Relaxed structures from a DFT study of the aqueous cleavage of the Ge-Sn bond of GeF3-SnH3 (a cluster model of GeSn) by water; 3 further explicit waters

They can include metastable forms and fragments. Learned potentials proposed many of the starting structures.

The reactants' complex (3 F, 1 Ge, 11 H, 4 O and 1 Sn atoms, singlet), relaxed in B3LYP-D4 in a continuum of water:
20
pbc="F F F"
F -3.415 -1.032 -1.932
Ge -1.894 -0.626 -1.105
F -2.579 -0.233 0.5
F -1.711 1.044 -1.721
Sn 0.173 -2.33 -1.283
O -0.723 1.204 2.176
O 1.555 -0.358 2.022
O 0.1 2.574 -0.088
O 2.332 0.981 -0.253
H 1.351 -1.391 -2.061
H 0.465 -2.709 0.344
H -0.5 -3.578 -2.216
H -1.44 0.683 1.775
H -0.229 2.17 0.753
H 1.314 -1.262 1.765
H 0.054 0.593 2.188
H 2.216 0.395 -1.017
H -0.513 2.233 -0.763
H 1.897 0.055 1.19
H 1.547 1.587 -0.276

The products' complex (3 F, 1 Ge, 11 H, 4 O and 1 Sn atoms, singlet), relaxed in B3LYP-D4 in a continuum of water:
20
pbc="F F F"
F 0.013 0.903 -2.826
Ge 1.105 1.165 -1.396
F 2.235 1.499 0.011
F 2.167 2.151 -2.427
Sn 0.471 -0.898 2.582
O -1.101 -1.745 -0.832
O -0.272 1.97 -0.535
O -2.28 0.386 -0.382
O 1.351 -0.613 -1.272
H 0.845 -0.944 4.254
H 1.873 -1.294 1.681
H -0.757 -2.045 2.249
H -0.17 -1.441 -0.998
H -0.072 0.667 2.162
H -0.006 2.23 0.364
H -1.528 1.086 -0.44
H -2.915 0.573 -1.097
H -1.062 -2.262 -0.011
H -1.811 -0.566 -0.58
H 1.915 -0.823 -0.508

An intermediate (3 F, 1 Ge, 11 H, 4 O and 1 Sn atoms, singlet), relaxed in B3LYP-D4 in a continuum of water:
20
pbc="F F F"
F 0.457 -1.452 -0.842
Ge 0.686 -0.734 0.816
F -1.196 -0.33 0.775
F 2.548 -0.998 0.596
Sn 0.521 -2.176 3.005
O -2.491 1.363 -0.784
O 0.564 0.171 -3.05
O -0.139 2.078 -1.476
O 0.965 1.069 0.613
H 1.255 -3.68 2.665
H 1.381 -1.336 4.218
H -1.125 -2.358 3.418
H -2.124 0.709 -0.137
H -2.986 2.009 -0.256
H -0.1 -0.08 -3.711
H 0.534 -0.535 -2.369
H 0.118 1.388 -2.19
H -1.132 1.902 -1.266
H 0.343 1.749 -0.63
H 1.922 1.241 0.604

An intermediate (3 F, 1 Ge, 11 H, 4 O and 1 Sn atoms, singlet), relaxed in B3LYP-D4 in a continuum of water:
20
pbc="F F F"
F 0.382 3.241 0.532
Ge 0.323 1.476 1.078
F -0.387 1.834 2.744
F 1.992 1.669 1.754
Sn -1.928 0.859 -0.157
O -0.237 -2.435 0.121
O 1.544 0.895 -0.647
O 0.64 -1.153 -2.165
O 0.665 -0.584 1.793
H -2.963 2.209 0.056
H -2.618 -0.529 0.568
H -1.647 0.592 -1.822
H 0.031 -2.059 -0.749
H -1.206 -2.393 0.121
H 2.452 0.677 -0.377
H 1.224 0.136 -1.205
H -0.077 -0.844 -2.743
H 0.286 -1.294 1.19
H 1.282 -1.585 -2.751
H 0.242 -0.71 2.658

An intermediate (3 F, 1 Ge, 11 H, 4 O and 1 Sn atoms, singlet), relaxed in B3LYP-D4 in a continuum of water:
20
pbc="F F F"
F -2.288 1.222 -1.532
Ge -1.945 -0.295 -0.588
F -1.595 -1.817 0.339
F -3.662 -0.728 -0.659
Sn 2.071 -0.375 1.465
O -0.855 -0.895 -1.907
O 0.174 2.626 0.499
O 1.307 -2.039 -1.409
O -1.404 0.732 0.801
H 2.184 1.43 1.243
H 3.186 -0.331 2.853
H 0.604 -0.222 2.491
H -0.771 -0.249 -2.63
H 0.381 -1.572 -1.628
H 1.049 2.202 0.792
H 0.27 2.859 -0.445
H 1.139 -2.982 -1.218
H 1.654 -1.617 -0.543
H -0.952 0.206 1.494
H -0.549 1.845 0.581

An intermediate (3 F, 1 Ge, 11 H, 4 O and 1 Sn atoms, singlet), relaxed in B3LYP-D4 in a continuum of water:
20
pbc="F F F"
F 0.324 -1.534 2.805
Ge 0.283 0.178 2.386
F 1.295 0.599 3.812
F -1.044 1.176 2.973
Sn -1.904 1.465 -2.365
O -0.148 -1.844 -1.078
O 1.429 0.853 1.194
O 1.51 0.133 -1.273
O -0.928 -0.344 0.951
H -0.075 1.567 -2.455
H -1.795 1.404 -0.542
H -1.822 -0.348 -2.452
H -0.06 -2.803 -1.205
H -0.835 -1.519 -1.707
H 2.238 1.204 1.606
H 1.523 0.45 -0.302
H 0.873 0.759 -1.767
H 1.013 -0.752 -1.253
H -1.27 0.404 0.358
H -0.608 -1.049 0.313
